Relaxed structures from a DFT study of the gas-phase reaction CH3CH2OH + cyclo[OSiH2OSiH2] → CH3CH2OSiH2OSiH2OH; second reactant: a molecular model of a siloxane ring of two Si, surface modeled: silica

They can include metastable forms and fragments. Learned potentials proposed many of the starting structures.

A free molecule (2 C, 10 H, 3 O and 2 Si atoms, singlet), relaxed in ωB97X-D3(BJ):
17
pbc="F F F"
C 0.263 0.164 -1.884
H -0.726 -0.249 -1.631
H 0.409 0.059 -2.97
H 0.259 1.239 -1.642
C 1.37 -0.558 -1.132
H 1.36 -1.636 -1.374
H 2.357 -0.165 -1.422
O 1.258 -0.385 0.282
Si 0.23 -1.268 1.22
H 0.825 -1.3 2.572
H 0.07 -2.622 0.635
O -1.247 -0.565 1.274
Si -1.662 1.028 1.271
H -2.364 1.298 -0.009
H -2.541 1.325 2.422
O -0.322 1.961 1.439
H 0.46 1.672 0.95

The reactants' complex (2 C, 10 H, 3 O and 2 Si atoms, singlet), relaxed in ωB97X-D3(BJ):
17
pbc="F F F"
C -1.345 0.369 -2.352
H -1.724 -0.187 -3.224
H -0.266 0.535 -2.493
H -1.845 1.348 -2.316
C -1.607 -0.411 -1.081
H -2.688 -0.583 -0.942
H -1.103 -1.394 -1.111
O -1.109 0.351 0.029
H -1.348 -0.077 0.863
O 2.692 0.195 1.233
Si 1.154 0.346 0.493
H 1.161 -0.603 -0.641
H 1.007 1.766 0.126
O 0.478 -0.193 1.956
Si 2.002 -0.325 2.64
H 2.344 -1.717 3.021
H 2.199 0.577 3.799
